Relaxed crystal structures

Pd20Sb7 (R-3), relaxed in r2SCAN:
{"group": "R-3", "cell": {"a": 11.825, "c": 11.097}, "sites": [["Pd", "6c", 0, 0, 0.3773], ["Pd", "18f", 0.0256, 0.2414, 0.4497], ["Pd", "18f", 0.0365, 0.1889, 0.1897], ["Pd", "18f", 0.0468, 0.25, 0.9406], ["Sb", "3a", 0, 0, 0], ["Sb", "18f", 0.0397, 0.2312, 0.6861]]}

Pd4Hg5Sb (Cmmm), relaxed in r2SCAN:
{"group": "Cmmm", "cell": {"a": 4.728, "b": 17.079, "c": 4.711}, "sites": [["Sb", "2a", 0, 0, 0], ["Hg", "2c", 0.5, 0, 0.5], ["Pd", "4i", 0, 0.4098, 0], ["Pd", "4j", 0, 0.09, 0.5], ["Hg", "4i", 0, 0.1918, 0], ["Hg", "4j", 0, 0.3117, 0.5]]}

Pd5Au2Hg2Sb (Cmmm), relaxed in r2SCAN:
{"group": "Cmmm", "cell": {"a": 4.152, "b": 19.942, "c": 4.141}, "sites": [["Sb", "2a", 0, 0, 0], ["Pd", "2c", 0.5, 0, 0.5], ["Pd", "4i", 0, 0.4061, 0], ["Pd", "4j", 0, 0.0933, 0.5], ["Au", "4i", 0, 0.197, 0], ["Hg", "4j", 0, 0.311, 0.5]]}

Pd11Au2Hg2InSb2 (Cmmm), relaxed in r2SCAN:
{"group": "Cmmm", "cell": {"a": 4.048, "b": 36.335, "c": 4.082}, "sites": [["In", "2a", 0, 0, 0], ["Pd", "2c", 0.5, 0, 0.5], ["Pd", "4j", 0, 0.0546, 0.5], ["Pd", "4i", 0, 0.4454, 0], ["Sb", "4i", 0, 0.1086, 0], ["Pd", "4j", 0, 0.3921, 0.5], ["Pd", "4j", 0, 0.1615, 0.5], ["Pd", "4i", 0, 0.3386, 0], ["Au", "4i", 0, 0.2202, 0], ["Hg", "4j", 0, 0.2849, 0.5]]}

Pd4Au2Hg2Sb (Cmmm), relaxed in r2SCAN:
{"group": "Cmmm", "cell": {"a": 4.031, "b": 19.294, "c": 4.23}, "sites": [["Sb", "2a", 0, 0, 0], ["Pd", "4i", 0, 0.4117, 0], ["Pd", "4j", 0, 0.0821, 0.5], ["Au", "4i", 0, 0.1944, 0], ["Hg", "4j", 0, 0.3136, 0.5]]}

Pd9Au2Hg2InSb2 (Cmmm), relaxed in r2SCAN:
{"group": "Cmmm", "cell": {"a": 4.076, "b": 33.737, "c": 4.149}, "sites": [["Pd", "2a", 0, 0, 0], ["In", "2c", 0.5, 0, 0.5], ["Pd", "4j", 0, 0.0577, 0.5], ["Pd", "4i", 0, 0.4427, 0], ["Sb", "4i", 0, 0.1067, 0], ["Pd", "4j", 0, 0.1547, 0.5], ["Pd", "4i", 0, 0.3433, 0], ["Au", "4i", 0, 0.2178, 0], ["Hg", "4j", 0, 0.2859, 0.5]]}

Pd9Au2Hg2SnSb2 (Cmmm), relaxed in r2SCAN:
{"group": "Cmmm", "cell": {"a": 4.083, "b": 34.059, "c": 4.112}, "sites": [["Pd", "2a", 0, 0, 0], ["Sn", "2c", 0.5, 0, 0.5], ["Pd", "4j", 0, 0.0572, 0.5], ["Pd", "4i", 0, 0.443, 0], ["Sb", "4i", 0, 0.1069, 0], ["Pd", "4j", 0, 0.1551, 0.5], ["Pd", "4i", 0, 0.3435, 0], ["Au", "4i", 0, 0.2175, 0], ["Hg", "4j", 0, 0.2859, 0.5]]}

Pd9Au2Hg2InSb2 (Amm2), relaxed in r2SCAN:
{"group": "Amm2", "cell": {"a": 4.101, "b": 4.132, "c": 33.645}, "sites": [["Hg", "2a", 0, 0, -0.0037], ["Hg", "2b", 0.5, 0, 0.5], ["Pd", "2b", 0.5, 0, 0.06], ["Pd", "2a", 0, 0, 0.5603], ["Sb", "2a", 0, 0, 0.11], ["Pd", "2b", 0.5, 0, 0.1596], ["Pd", "2a", 0, 0, 0.6592], ["Pd", "2a", 0, 0, 0.2187], ["In", "2b", 0.5, 0, 0.7154], ["Au", "2b", 0.5, 0, 0.2776], ["Au", "2a", 0, 0, 0.7779], ["Pd", "2a", 0, 0, 0.3365], ["Pd", "2b", 0.5, 0, 0.838], ["Sb", "2b", 0.5, 0, 0.3862], ["Pd", "2a", 0, 0, 0.4363], ["Pd", "2b", 0.5, 0, 0.9363]]}

Pd9Au2Hg2InSb2 (P4mm), relaxed in r2SCAN:
{"group": "P4mm", "cell": {"a": 4.223, "c": 15.152}, "sites": [["Au", "1a", 0, 0, 0], ["In", "1b", 0.5, 0.5, 0.0009], ["Pd", "2c", 0.5, 0, 0.1243], ["Sb", "1a", 0, 0, 0.2449], ["Pd", "1b", 0.5, 0.5, 0.2455], ["Pd", "2c", 0.5, 0, 0.3667], ["Hg", "1a", 0, 0, 0.4971], ["Hg", "1b", 0.5, 0.5, 0.4951], ["Pd", "2c", 0.5, 0, 0.6263], ["Sb", "1a", 0, 0, 0.7525], ["Au", "1b", 0.5, 0.5, 0.75], ["Pd", "2c", 0.5, 0, 0.8755]]}

Pd6Hg2Sb (Cmmm), relaxed in r2SCAN:
{"group": "Cmmm", "cell": {"a": 4.167, "b": 18.993, "c": 3.965}, "sites": [["Sb", "2a", 0, 0, 0], ["Pd", "4i", 0, 0.4138, 0], ["Pd", "4j", 0, 0.0898, 0.5], ["Pd", "4i", 0, 0.1969, 0], ["Hg", "4j", 0, 0.3081, 0.5]]}
